Relaxed structures: C2/m TaAs2(100) on Pmc21 AlInN2(010) [wurtzite (10-10)]

2 cells of TaAs2(100) on 3 of AlInN2(010), with [010] along [100]; the film is strained by +3.5% and −3.5% in the plane and +0.5% along its normal. The learned potential PET-MAD placed the film on the substrate, for up to three pairs of terminations. DFT then relaxed up to 6 Å on each side of the interface, with the rest of the substrate held and the rest of the film rigid, and the same atoms of each slab alone.

The interface (24 Al, 24 As, 24 In, 48 N and 12 Ta atoms), relaxed in r2SCAN+rVV10:
132
Lattice="3.288 0 0 0 16.1045 0 0 0 48" pbc="T T F"
N 3.288 3.134 7.322
N 3.288 8.502 7.322
N 3.288 13.871 7.322
In 3.286 5.17 7.48
In 3.286 10.538 7.48
In 3.286 15.906 7.48
Al 1.645 2.661 8.105
Al 1.645 8.029 8.105
Al 1.645 13.397 8.105
N 1.642 0.783 8.344
N 1.642 6.151 8.344
N 1.642 11.519 8.344
N 1.643 3.475 9.869
N 1.643 8.843 9.869
N 1.643 14.212 9.869
Al 1.644 5.346 10.085
Al 1.644 10.714 10.085
Al 1.644 16.082 10.085
N 3.287 0.509 10.9
N 3.287 5.878 10.9
N 3.287 11.246 10.9
In 3.287 2.694 10.964
In 3.287 8.062 10.964
In 3.287 13.43 10.964
In 0 5.364 12.995
In 0 10.732 12.995
In 0 16.101 12.995
N 0 3.183 13.074
N 0 8.551 13.074
N 0 13.919 13.074
Al 1.644 2.673 13.938
Al 1.644 8.041 13.938
Al 1.644 13.409 13.938
N 1.644 0.796 14.09
N 1.644 6.164 14.09
N 1.644 11.533 14.09
N 1.644 3.481 15.634
N 1.644 8.849 15.634
N 1.644 14.217 15.634
Al 1.644 5.357 15.787
Al 1.644 10.725 15.787
Al 1.644 16.093 15.787
N 0 0.499 16.65
N 0 5.867 16.65
N 0 11.235 16.65
In 0 2.68 16.73
In 0 8.048 16.73
In 0 13.416 16.73
N 0 3.183 18.836
In 0 5.364 18.757
N 0 8.551 18.836
In 0 10.732 18.757
N 0 13.919 18.836
In 0 16.101 18.757
Al 1.644 2.673 19.7
Al 1.644 8.041 19.7
Al 1.644 13.409 19.7
N 1.644 0.796 19.852
N 1.644 6.164 19.852
N 1.644 11.533 19.852
N 1.644 3.481 21.396
N 1.644 8.849 21.396
N 1.644 14.217 21.396
Al 1.644 5.357 21.549
Al 1.644 10.725 21.549
Al 1.644 16.093 21.549
N 0 0.499 22.412
N 0 5.867 22.412
N 0 11.235 22.412
In 0 2.68 22.492
In 0 8.048 22.492
In 0 13.416 22.492
In 0.028 10.742 24.545
In 3.169 16.1 24.518
N 3.276 3.208 24.572
In 0.064 5.386 24.557
N 0.074 8.553 24.564
N 3.183 13.921 24.574
Al 1.628 2.702 25.422
Al 1.722 8.055 25.411
Al 1.537 13.413 25.443
N 1.514 0.824 25.618
N 1.719 6.189 25.699
N 1.676 11.548 25.667
N 1.767 8.918 27.044
N 1.689 3.535 27.088
N 1.378 14.244 27.091
Al 1.374 16.096 27.305
Al 1.787 5.377 27.43
Al 1.759 10.759 27.393
In 0.156 8.138 28.136
N 2.977 0.525 28.191
In 0.015 2.689 28.159
N 0.145 11.243 28.319
In 2.989 13.533 28.293
N 0.181 5.89 28.411
As 2.631 0.112 30.13
As 0.553 11.457 30.311
As 2.149 8.207 30.356
As 0.723 3.369 30.505
Ta 0.589 6.107 30.512
Ta 0.887 14.184 30.764
Ta 2.39 2.134 32.137
Ta 2.288 10.176 32.115
As 2.304 4.884 32.255
As 2.464 12.88 32.312
As 0.753 0.029 32.653
As 0.623 8.061 32.652
As 0.723 2.594 34.217
As 0.679 10.634 34.204
As 2.341 5.799 34.573
As 2.362 13.829 34.572
Ta 2.377 0.461 34.717
Ta 2.323 8.525 34.725
Ta 0.706 4.5 36.219
Ta 0.706 12.552 36.219
As 0.707 7.224 36.344
As 0.707 15.277 36.344
As 2.35 2.367 36.743
As 2.35 10.419 36.743
As 2.353 4.951 38.28
As 2.353 13.003 38.28
As 0.711 0.12 38.665
As 0.711 8.173 38.665
Ta 0.705 2.833 38.829
Ta 0.705 10.886 38.829
Ta 2.35 6.819 40.165
Ta 2.35 14.871 40.165
As 2.351 1.469 40.466
As 2.351 9.521 40.466
As 0.707 4.905 40.72
As 0.707 12.957 40.72

The strained slab of C2/m TaAs2(100) alone (24 As and 12 Ta atoms), relaxed in r2SCAN+rVV10:
36
Lattice="3.288 0 0 0 16.1045 0 0 0 24" pbc="T T F"
As 2.303 8.021 6.64
As 2.303 16.073 6.64
As 0.658 3.46 6.931
As 0.658 11.513 6.931
Ta 0.657 6.173 7.328
Ta 0.657 14.226 7.328
Ta 2.301 2.139 8.638
Ta 2.301 10.191 8.638
As 2.302 4.81 8.818
As 2.302 12.862 8.818
As 0.657 0.044 9.154
As 0.657 8.097 9.154
As 0.657 2.601 10.716
As 0.657 10.653 10.716
As 2.301 5.803 11.122
As 2.301 13.855 11.122
Ta 2.301 0.484 11.238
Ta 2.301 8.536 11.238
Ta 0.657 4.502 12.745
Ta 0.657 12.554 12.745
As 0.658 7.226 12.87
As 0.658 15.278 12.87
As 2.301 2.369 13.269
As 2.301 10.421 13.269
As 2.304 4.953 14.806
As 2.304 13.005 14.806
As 0.662 0.122 15.191
As 0.662 8.175 15.191
Ta 0.656 2.835 15.355
Ta 0.656 10.888 15.355
Ta 2.301 6.821 16.691
Ta 2.301 14.873 16.691
As 2.302 1.471 16.992
As 2.302 9.523 16.992
As 0.658 4.907 17.246
As 0.658 12.959 17.246
